Relaxed structures from a DFT study of interstitial Al at the Frank partial of interstitial type in Si (Fd-3m)

They can include metastable forms and reference structures, such as a clean host or a free molecule. Learned potentials proposed many of the starting structures, and made any amorphous part.

The defect in the dipole's cell (AlSi624, net moment 1 μB), relaxed in r2SCAN:
625
Lattice="20.0514 -20.3168 -0.0005 20.2121 20.3168 -0.0013 0 0 15.3992" pbc="T T T"
Si 25.357 -12.416 0.024
Si 18.652 -9.766 0.018
Si 14.132 -9.147 0
Si 20.898 -9.027 0.042
Si 14.142 -6.76 0.04
Si 25.574 6.821 0.04
Si 18.803 9.015 0.037
Si 21.05 9.769 0.012
Si 14.338 12.384 0.031
Si 25.371 -10.077 0.065
Si 27.658 -9.559 0.114
Si 27.657 -7.184 0.137
Si 20.918 -6.679 0.083
Si 23.194 -6.005 0.108
Si 16.376 -5.896 0.068
Si 23.232 -3.634 0.148
Si 16.386 -3.519 0.12
Si 11.8 -2.809 0.12
Si 18.664 -2.743 0.133
Si 21.055 2.745 0.116
Si 23.342 3.521 0.094
Si 16.458 3.596 0.139
Si 23.349 5.909 0.051
Si 16.503 5.971 0.1
Si 9.782 6.543 0.136
Si 18.782 6.663 0.075
Si 12.048 7.119 0.124
Si 12.047 9.496 0.113
Si 14.327 10.041 0.064
Si 29.939 -6.667 0.178
Si 25.513 -2.946 0.18
Si 18.712 -0.371 0.197
Si 20.986 0.371 0.2
Si 14.171 2.885 0.169
Si 9.759 4.149 0.178
Si 29.962 -4.308 0.263
Si 25.521 -0.54 0.298
Si 14.176 0.466 0.281
Si 11.913 -0.299 0.427
Si 27.81 0.101 0.488
Si 8.286 -1.335 1.471
Si 31.338 1.346 1.486
Si 5.998 -1.135 1.594
Si 33.633 1.151 1.616
Si 19.711 -19.15 1.747
Si 33.723 -1.114 1.683
Si 5.938 1.125 1.651
Si 3.825 1.949 1.739
Si 37.771 1.977 1.728
Si 22.065 18.352 1.729
Si 17.564 -15.998 1.835
Si 6.378 -4.755 1.838
Si 8.498 -3.627 1.838
Si 35.83 -1.95 1.751
Si 31.207 3.667 1.798
Si 33.324 4.79 1.837
Si 22.117 16.012 1.83
Si 19.915 19.157 1.751
Si 24.116 -16.072 1.869
Si 19.758 -15.211 1.854
Si 26.444 -13.269 1.948
Si 13.095 -13.198 1.859
Si 19.758 -12.88 1.896
Si 15.275 -12.226 1.884
Si 21.991 -12.157 1.92
Si 15.281 -9.87 1.922
Si 10.814 -9.562 1.882
Si 17.508 -9.02 1.946
Si 10.858 -7.184 1.882
Si 33.332 -4.751 1.916
Si 35.622 -4.253 1.881
Si 26.733 3.561 1.948
Si 6.361 4.725 1.9
Si 26.741 6.017 1.936
Si 28.853 7.215 1.858
Si 22.2 9.028 1.937
Si 28.893 9.598 1.876
Si 24.422 9.904 1.917
Si 17.703 12.15 1.92
Si 24.426 12.259 1.882
Si 19.935 12.882 1.894
Si 26.608 13.239 1.861
Si 19.926 15.214 1.853
Si 28.746 -10.469 2.042
Si 22.012 -9.824 1.963
Si 24.287 -9.205 1.991
Si 24.307 -6.844 2.029
Si 17.522 -6.66 1.989
Si 12.981 -6.027 1.968
Si 19.784 -5.891 2.011
Si 12.968 -3.593 2.035
Si 24.479 2.731 2.037
Si 19.897 3.523 2.04
Si 19.927 5.887 2.001
Si 22.191 6.663 1.974
Si 15.395 6.815 2.023
Si 8.697 7.472 2.047
Si 15.415 9.178 1.991
Si 17.688 9.813 1.96
Si 13.257 13.238 1.96
Si 31.018 -7.561 2.083
Si 26.588 -6.238 2.06
Si 26.62 -3.834 2.1
Si 19.815 -3.528 2.054
Si 22.102 -2.803 2.074
Si 15.23 -2.739 2.051
Si 22.132 -0.425 2.128
Si 17.573 0.416 2.128
Si 17.606 2.792 2.064
Si 10.795 3.145 2.137
Si 13.076 3.786 2.085
Si 13.116 6.189 2.052
Si 10.968 10.392 2.054
Si 28.908 -3.24 2.189
Si 15.306 -0.346 2.179
Si 24.399 0.33 2.177
Si 10.873 0.711 2.428
Si 28.82 -0.824 2.489
Si 8.815 -0.067 3.333
Si 30.848 0.061 3.357
Si 5.015 -1.919 3.541
Si 32.527 -1.595 3.603
Si 2.858 -1.159 3.647
Si 7.136 1.591 3.573
Si 34.626 1.94 3.559
Si 20.729 -18.348 3.679
Si 36.827 -1.145 3.675
Si 2.818 1.152 3.662
Si 36.781 1.169 3.653
Si 29.969 4.169 3.745
Si 34.523 4.235 3.749
Si 18.912 18.351 3.686
Si 20.832 -16.008 3.773
Si 23.049 -15.274 3.797
Si 16.477 -15.227 3.766
Si 23.082 -12.961 3.841
Si 16.44 -12.905 3.804
Si 18.651 -12.102 3.824
Si 11.961 -10.223 3.806
Si 14.121 -9.16 3.848
Si 9.707 -6.53 3.795
Si 5.169 -4.206 3.751
Si 9.724 -4.142 3.784
Si 32.245 -3.886 3.834
Si 7.446 3.871 3.821
Si 29.996 6.565 3.777
Si 32.129 7.73 3.781
Si 25.586 9.181 3.833
Si 27.743 10.26 3.798
Si 21.047 12.11 3.822
Si 27.784 12.625 3.784
Si 23.253 12.935 3.797
Si 16.616 12.951 3.848
Si 16.64 15.265 3.807
Si 23.213 15.253 3.76
Si 18.853 16.008 3.778
Si 25.361 -12.409 3.873
Si 25.377 -10.068 3.913
Si 18.655 -9.762 3.867
Si 20.903 -9.018 3.89
Si 14.137 -6.769 3.889
Si 20.926 -6.668 3.932
Si 16.372 -5.901 3.917
Si 27.895 2.817 3.907
Si 23.319 3.519 3.949
Si 23.345 5.903 3.9
Si 18.782 6.663 3.923
Si 25.583 6.782 3.855
Si 18.802 9.015 3.886
Si 21.048 9.767 3.859
Si 14.328 10.04 3.916
Si 14.341 12.385 3.884
Si 27.662 -9.545 3.961
Si 27.659 -7.165 3.983
Si 29.928 -6.603 4.011
Si 23.205 -5.985 3.956
Si 23.247 -3.609 3.997
Si 16.385 -3.522 3.969
Si 25.533 -2.906 4.029
Si 11.799 -2.812 3.969
Si 18.663 -2.745 3.982
Si 18.715 -0.373 4.044
Si 20.991 0.368 4.043
Si 21.042 2.742 3.973
Si 14.173 2.883 4.018
Si 16.46 3.595 3.988
Si 9.759 4.148 4.028
Si 16.503 5.97 3.95
Si 9.782 6.541 3.987
Si 12.05 7.113 3.978
Si 12.05 9.487 3.971
Si 29.943 -4.213 4.074
Si 25.524 -0.482 4.135
Si 14.176 0.465 4.132
Si 11.913 -0.3 4.277
Si 27.785 0.281 4.296
Si 8.284 -1.335 5.317
Si 31.363 1.35 5.341
Si 5.996 -1.135 5.444
Si 33.718 -1.114 5.533
Si 5.931 1.124 5.503
Si 33.651 1.149 5.466
Si 19.722 -19.15 5.605
Si 35.827 -1.949 5.602
Si 3.817 1.949 5.591
Si 37.787 1.978 5.59
Si 22.068 18.351 5.585
Si 19.919 19.156 5.608
Si 24.118 -16.072 5.718
Si 17.569 -15.997 5.682
Si 19.762 -15.208 5.702
Si 13.089 -13.198 5.701
Si 19.762 -12.877 5.743
Si 15.272 -12.227 5.729
Si 10.813 -9.562 5.728
Si 10.857 -7.184 5.729
Si 6.377 -4.755 5.682
Si 35.62 -4.252 5.728
Si 8.497 -3.627 5.684
Si 31.189 3.659 5.654
Si 6.363 4.726 5.749
Si 33.31 4.791 5.672
Si 28.847 7.227 5.71
Si 28.89 9.607 5.721
Si 24.417 9.91 5.743
Si 24.424 12.264 5.719
Si 19.937 12.881 5.746
Si 26.607 13.239 5.7
Si 19.929 15.212 5.706
Si 22.12 16.011 5.684
Si 26.445 -13.267 5.796
Si 21.995 -12.153 5.768
Si 15.279 -9.87 5.768
Si 22.016 -9.819 5.811
Si 24.291 -9.197 5.839
Si 17.508 -9.02 5.793
Si 17.524 -6.659 5.837
Si 12.98 -6.027 5.816
Si 33.327 -4.741 5.762
Si 26.743 3.604 5.827
Si 26.729 6.054 5.791
Si 22.189 6.664 5.821
Si 22.198 9.029 5.785
Si 15.416 9.178 5.841
Si 17.689 9.812 5.811
Si 17.706 12.148 5.774
Si 13.253 13.247 5.807
Si 28.746 -10.464 5.888
Si 31.009 -7.531 5.912
Si 24.312 -6.834 5.877
Si 26.593 -6.221 5.907
Si 19.786 -5.888 5.859
Si 26.627 -3.813 5.945
Si 12.968 -3.593 5.883
Si 19.817 -3.525 5.902
Si 22.105 -2.798 5.923
Si 15.23 -2.74 5.9
Si 24.481 2.741 5.88
Si 17.602 2.791 5.917
Si 19.891 3.522 5.894
Si 13.075 3.783 5.934
Si 19.925 5.888 5.851
Si 13.117 6.185 5.904
Si 15.395 6.814 5.873
Si 8.698 7.475 5.895
Si 10.964 10.411 5.894
Si 28.903 -3.169 6.018
Si 22.129 -0.42 5.977
Si 15.309 -0.346 6.029
Si 24.394 0.342 6.029
Si 17.577 0.415 5.977
Si 10.794 3.144 5.986
Si 28.803 -0.72 6.32
Si 10.873 0.71 6.277
Si 8.815 -0.069 7.181
Si 30.844 0.095 7.222
Si 5.019 -1.923 7.392
Si 7.138 1.591 7.421
Si 34.622 1.944 7.416
Si 20.726 -18.349 7.541
Si 32.511 -1.582 7.452
Si 2.862 -1.16 7.5
Si 36.817 -1.144 7.528
Si 2.816 1.151 7.52
Si 36.777 1.17 7.507
Si 18.905 18.352 7.539
Si 20.836 -16.008 7.621
Si 23.052 -15.274 7.645
Si 16.477 -15.224 7.606
Si 16.444 -12.902 7.646
Si 9.707 -6.522 7.64
Si 5.173 -4.211 7.601
Si 9.724 -4.136 7.631
Si 29.978 4.193 7.602
Si 34.52 4.241 7.584
Si 30 6.587 7.625
Si 32.136 7.741 7.626
Si 27.739 10.284 7.637
Si 27.782 12.642 7.628
Si 23.259 12.926 7.648
Si 23.218 15.246 7.612
Si 18.851 16.009 7.627
Si 23.081 -12.961 7.69
Si 25.361 -12.409 7.721
Si 18.655 -12.101 7.67
Si 11.962 -10.213 7.654
Si 18.657 -9.761 7.714
Si 14.124 -9.155 7.695
Si 20.904 -9.018 7.738
Si 14.138 -6.765 7.737
Si 32.242 -3.877 7.683
Si 7.446 3.871 7.67
Si 25.554 6.846 7.685
Si 18.803 9.016 7.738
Si 25.574 9.225 7.667
Si 21.05 9.769 7.709
Si 21.05 12.11 7.673
Si 14.338 12.388 7.731
Si 16.614 12.953 7.697
Si 16.637 15.268 7.655
Si 25.376 -10.068 7.761
Si 27.662 -9.545 7.808
Si 27.657 -7.165 7.826
Si 20.927 -6.668 7.78
Si 29.923 -6.591 7.844
Si 23.205 -5.985 7.804
Si 16.374 -5.899 7.765
Si 23.246 -3.609 7.846
Si 16.386 -3.52 7.818
Si 11.8 -2.809 7.817
Si 18.665 -2.744 7.83
Si 21.049 2.745 7.822
Si 27.912 2.832 7.758
Si 23.332 3.525 7.804
Si 16.454 3.595 7.837
Si 23.34 5.915 7.752
Si 16.504 5.97 7.8
Si 9.782 6.542 7.835
Si 18.783 6.664 7.774
Si 12.049 7.118 7.824
Si 12.047 9.495 7.811
Si 14.327 10.043 7.764
Si 29.936 -4.198 7.897
Si 25.532 -2.907 7.879
Si 18.72 -0.371 7.896
Si 20.998 0.37 7.899
Si 14.169 2.883 7.868
Si 9.759 4.148 7.877
Si 25.513 -0.482 7.985
Si 14.177 0.465 7.98
Si 11.913 -0.299 8.126
Si 27.756 0.295 8.174
Si 8.287 -1.336 9.168
Si 31.345 1.383 9.219
Si 6 -1.137 9.294
Si 33.634 1.161 9.322
Si 33.696 -1.104 9.388
Si 5.938 1.123 9.352
Si 3.826 1.949 9.44
Si 22.067 18.349 9.434
Si 19.703 -19.151 9.465
Si 17.57 -15.997 9.523
Si 19.763 -15.21 9.547
Si 13.106 -13.176 9.544
Si 6.379 -4.757 9.535
Si 8.5 -3.629 9.535
Si 35.808 -1.943 9.454
Si 37.761 1.977 9.454
Si 31.209 3.709 9.508
Si 33.335 4.813 9.515
Si 28.854 7.274 9.549
Si 22.12 16.009 9.533
Si 19.917 19.156 9.458
Si 24.117 -16.071 9.569
Si 26.444 -13.267 9.645
Si 19.758 -12.88 9.592
Si 15.286 -12.217 9.573
Si 21.992 -12.157 9.617
Si 15.285 -9.86 9.616
Si 10.817 -9.541 9.574
Si 17.512 -9.016 9.641
Si 10.857 -7.17 9.575
Si 33.324 -4.741 9.608
Si 35.616 -4.248 9.576
Si 26.698 3.727 9.564
Si 6.362 4.726 9.599
Si 26.708 6.139 9.602
Si 22.2 9.033 9.637
Si 28.886 9.642 9.561
Si 24.423 9.905 9.605
Si 17.704 12.151 9.625
Si 24.428 12.26 9.577
Si 19.937 12.881 9.596
Si 26.611 13.236 9.555
Si 19.927 15.213 9.556
Si 28.744 -10.465 9.736
Si 22.011 -9.824 9.66
Si 24.287 -9.205 9.687
Si 31.007 -7.534 9.747
Si 24.305 -6.845 9.726
Si 17.525 -6.655 9.685
Si 12.983 -6.019 9.664
Si 19.786 -5.889 9.708
Si 12.969 -3.588 9.732
Si 15.232 -2.737 9.749
Si 24.485 2.744 9.744
Si 19.885 3.525 9.737
Si 19.925 5.889 9.702
Si 22.188 6.67 9.676
Si 15.395 6.815 9.722
Si 8.697 7.475 9.744
Si 15.416 9.179 9.689
Si 17.689 9.814 9.662
Si 10.962 10.41 9.736
Si 13.251 13.247 9.655
Si 26.587 -6.238 9.754
Si 26.62 -3.834 9.791
Si 19.817 -3.524 9.751
Si 22.106 -2.803 9.775
Si 22.14 -0.42 9.837
Si 17.576 0.416 9.826
Si 17.599 2.792 9.763
Si 10.795 3.145 9.837
Si 13.075 3.786 9.784
Si 13.116 6.189 9.751
Si 28.905 -3.208 9.856
Si 15.308 -0.344 9.878
Si 24.416 0.33 9.897
Si 10.874 0.71 10.127
Si 28.772 -0.787 10.181
Si 8.818 -0.07 11.032
Si 30.799 0.069 11.053
Si 5.021 -1.924 11.241
Si 32.484 -1.589 11.304
Si 2.864 -1.161 11.347
Si 7.142 1.591 11.271
Si 34.568 1.947 11.291
Si 20.734 -18.348 11.384
Si 36.812 -1.143 11.375
Si 2.823 1.15 11.364
Si 36.738 1.17 11.375
Si 34.54 4.247 11.425
Si 30.124 4.491 11.449
Si 18.902 18.354 11.387
Si 20.829 -16.008 11.472
Si 23.046 -15.275 11.496
Si 16.491 -15.224 11.451
Si 23.078 -12.963 11.54
Si 16.44 -12.903 11.498
Si 18.649 -12.106 11.521
Si 11.993 -10.141 11.504
Si 14.15 -9.12 11.546
Si 9.71 -6.525 11.495
Si 5.175 -4.212 11.452
Si 9.726 -4.139 11.484
Si 32.242 -3.889 11.534
Si 27.986 3.522 11.469
Si 7.446 3.872 11.52
Si 30.086 6.797 11.471
Si 32.21 7.844 11.475
Si 25.583 9.206 11.534
Si 27.745 10.273 11.5
Si 21.05 12.111 11.523
Si 27.785 12.635 11.485
Si 23.26 12.926 11.501
Si 16.612 12.958 11.547
Si 23.218 15.246 11.463
Si 16.631 15.275 11.507
Si 18.848 16.01 11.477
Si 25.358 -12.413 11.571
Si 25.372 -10.073 11.611
Si 18.649 -9.768 11.564
Si 20.894 -9.033 11.588
Si 14.15 -6.741 11.587
Si 20.909 -6.688 11.631
Si 16.383 -5.887 11.615
Si 23.304 3.533 11.642
Si 23.342 5.917 11.604
Si 16.503 5.971 11.65
Si 18.782 6.664 11.625
Si 25.572 6.816 11.565
Si 18.804 9.015 11.588
Si 21.051 9.769 11.561
Si 14.327 10.042 11.612
Si 14.337 12.386 11.578
Si 27.658 -9.553 11.658
Si 27.653 -7.176 11.676
Si 29.925 -6.623 11.687
Si 23.183 -6.025 11.656
Si 29.942 -4.245 11.737
Si 23.209 -3.662 11.699
Si 16.391 -3.512 11.668
Si 25.487 -3 11.734
Si 11.801 -2.809 11.668
Si 18.668 -2.74 11.681
Si 18.717 -0.369 11.744
Si 20.993 0.372 11.747
Si 21.033 2.744 11.663
Si 14.171 2.885 11.718
Si 16.458 3.596 11.688
Si 9.759 4.149 11.727
Si 9.782 6.543 11.684
Si 12.048 7.12 11.672
Si 12.046 9.498 11.658
Si 14.177 0.466 11.83
Si 25.427 -0.612 11.875
Si 11.914 -0.299 11.976
Si 27.711 -0.256 12.211
Si 28.526 1.829 12.883
Si 8.288 -1.337 13.019
Si 6 -1.137 13.144
Si 31.092 1.408 13.058
Si 33.668 -1.088 13.231
Si 5.939 1.123 13.201
Si 33.502 1.183 13.177
Si 19.717 -19.151 13.304
Si 35.789 -1.924 13.295
Si 3.827 1.949 13.288
Si 37.778 1.977 13.29
Si 31.27 3.762 13.349
Si 22.069 18.349 13.281
Si 19.921 19.156 13.303
Si 24.116 -16.071 13.418
Si 17.561 -15.998 13.381
Si 19.755 -15.212 13.402
Si 13.116 -13.155 13.405
Si 19.753 -12.883 13.444
Si 15.293 -12.207 13.431
Si 10.822 -9.541 13.434
Si 10.859 -7.17 13.433
Si 6.38 -4.759 13.386
Si 35.607 -4.235 13.427
Si 8.5 -3.63 13.387
Si 6.361 4.726 13.448
Si 33.381 4.838 13.359
Si 28.877 7.278 13.425
Si 28.891 9.643 13.434
Si 24.429 12.256 13.429
Si 19.936 12.882 13.445
Si 26.612 13.234 13.408
Si 19.927 15.214 13.405
Si 22.12 16.008 13.383
Si 26.443 -13.268 13.496
Si 21.987 -12.163 13.469
Si 15.29 -9.853 13.47
Si 22.004 -9.832 13.512
Si 24.28 -9.22 13.54
Si 17.515 -9.013 13.495
Si 17.525 -6.653 13.538
Si 12.985 -6.018 13.518
Si 33.323 -4.75 13.461
Si 24.475 2.743 13.544
Si 26.685 3.731 13.461
Si 26.737 6.138 13.511
Si 22.189 6.668 13.528
Si 22.201 9.032 13.488
Si 15.415 9.179 13.539
Si 17.688 9.813 13.51
Si 24.426 9.9 13.463
Si 17.704 12.15 13.472
Si 13.253 13.239 13.504
Si 28.744 -10.467 13.588
Si 31.009 -7.54 13.606
Si 24.294 -6.864 13.58
Si 26.576 -6.27 13.612
Si 19.785 -5.889 13.56
Si 12.97 -3.587 13.584
Si 19.814 -3.525 13.604
Si 22.101 -2.805 13.626
Si 15.233 -2.736 13.601
Si 17.604 2.793 13.616
Si 19.893 3.524 13.592
Si 13.075 3.786 13.634
Si 19.927 5.889 13.552
Si 13.116 6.19 13.6
Si 15.395 6.815 13.572
Si 8.697 7.474 13.595
Si 10.963 10.406 13.589
Si 26.607 -3.879 13.656
Si 22.124 -0.42 13.687
Si 15.308 -0.343 13.728
Si 17.576 0.417 13.676
Si 10.795 3.145 13.687
Si 28.931 -3.416 13.764
Si 24.392 0.33 13.755
Si 10.874 0.711 13.977
Si 28.828 -1.102 14.147
Si 8.817 -0.07 14.882
Si 30.813 0.013 14.918
Si 5.02 -1.924 15.091
Si 7.141 1.592 15.121
Si 34.579 1.947 15.092
Si 20.735 -18.349 15.231
Si 32.515 -1.609 15.167
Si 2.864 -1.16 15.196
Si 36.812 -1.143 15.217
Si 2.824 1.151 15.212
Si 36.747 1.171 15.193
Si 18.902 18.355 15.229
Si 20.829 -16.009 15.323
Si 23.046 -15.276 15.346
Si 16.478 -15.226 15.315
Si 9.709 -6.524 15.349
Si 5.174 -4.211 15.302
Si 9.725 -4.138 15.336
Si 30.033 4.249 15.282
Si 34.522 4.244 15.298
Si 30.046 6.61 15.326
Si 32.158 7.764 15.335
Si 27.784 12.638 15.342
Si 23.218 15.246 15.313
Si 16.632 15.273 15.35
Si 18.847 16.011 15.325
Si 23.077 -12.965 15.391
Si 16.44 -12.904 15.355
Si 18.65 -12.105 15.375
Si 11.974 -10.199 15.358
Si 32.246 -3.906 15.39
Al 28.03 2.681 15.373
Si 7.446 3.872 15.37
Si 25.583 9.209 15.396
Si 27.743 10.279 15.362
Si 21.049 12.11 15.372
Si 23.259 12.925 15.351
Si 16.612 12.956 15.393
